Relaxed crystal structures

Na6VH8 (Fm-3m), relaxed in r2SCAN:
{"group": "Fm-3m", "cell": {"a": 9.322}, "sites": [["Na", "24d", 0, 0.25, 0.25], ["V", "4a", 0, 0, 0], ["H", "8c", 0.25, 0.25, 0.25], ["H", "24e", 0.2042, 0, 0]]}

Na2PdH4 (I4/mmm), relaxed in r2SCAN:
{"group": "I4/mmm", "cell": {"a": 5.274, "c": 6.517}, "sites": [["Na", "4d", 0, 0.5, 0.25], ["Pd", "2a", 0, 0, 0], ["H", "8h", 0.2198, 0.2198, 0]]}

Na2PtH6 (Fm-3m), relaxed in r2SCAN:
{"group": "Fm-3m", "cell": {"a": 7.265}, "sites": [["Na", "8c", 0.25, 0.25, 0.25], ["Pt", "4a", 0, 0, 0], ["H", "24e", 0.2252, 0, 0]]}

Na2PdH6 (Fm-3m), relaxed in r2SCAN:
{"group": "Fm-3m", "cell": {"a": 7.267}, "sites": [["Na", "8c", 0.25, 0.25, 0.25], ["Pd", "4a", 0, 0, 0], ["H", "24e", 0.2234, 0, 0]]}

Na3RuH7 (Imm2), relaxed in r2SCAN:
{"group": "Imm2", "cell": {"a": 7.845, "b": 5.285, "c": 5.334}, "sites": [["Ru", "2a", 0, 0, 0], ["Na", "2b", 0, 0.5, 0.4756], ["Na", "4c", 0.2528, 0, 0.4904], ["H", "4c", 0.2173, 0, -0.0007], ["H", "2a", 0, 0, 0.3044], ["H", "4d", 0, 0.2901, 0.1066], ["H", "4d", 0, 0.191, 0.7531]]}

Na2IrH7 (Imm2), relaxed in r2SCAN:
{"group": "Imm2", "cell": {"a": 7.913, "b": 5.18, "c": 5.138}, "sites": [["Ir", "2a", 0, 0, 0], ["Na", "4c", 0.254, 0, 0.4936], ["H", "4c", 0.2109, 0, -0.0021], ["H", "2a", 0, 0, 0.3113], ["H", "4d", 0, 0.2891, 0.1199], ["H", "4d", 0, 0.1954, 0.749]]}

Na2PtH6 (I4/mmm), relaxed in r2SCAN:
{"group": "I4/mmm", "cell": {"a": 5.4, "c": 7.745}, "sites": [["Pt", "2a", 0, 0, 0], ["Na", "4d", 0, 0.5, 0.25], ["H", "4e", 0, 0, 0.2122], ["H", "8i", 0.3004, 0, 0]]}

Na2IrH7 (Cmcm), relaxed in r2SCAN:
{"group": "Cmcm", "cell": {"a": 7.859, "b": 7.244, "c": 7.323}, "sites": [["Na", "8e", 0.2338, 0, 0], ["Ir", "4c", 0, 0.2603, 0.25], ["H", "4c", 0, 0.0328, 0.25], ["H", "8f", 0, 0.2095, 0.0326], ["H", "8f", 0, 0.448, 0.1338], ["H", "8g", 0.2122, 0.2587, 0.25]]}

NaGeH3 (R3m), relaxed in r2SCAN:
{"group": "R3m", "cell": {"a": 4.512, "c": 12.558}, "sites": [["Ge", "3a", 0, 0, 0], ["Na", "3a", 0, 0, 0.5058], ["H", "9b", -0.1681, 0.1681, 0.0697]]}

Na2RhH7 (Cmcm), relaxed in r2SCAN:
{"group": "Cmcm", "cell": {"a": 7.808, "b": 6.791, "c": 7.412}, "sites": [["Na", "8e", 0.2222, 0, 0], ["Rh", "4c", 0, 0.2698, 0.25], ["H", "4c", 0, 0.0357, 0.25], ["H", "8f", 0, 0.2518, 0.0287], ["H", "8f", 0, 0.5112, 0.1903], ["H", "8g", 0.2118, 0.261, 0.25]]}
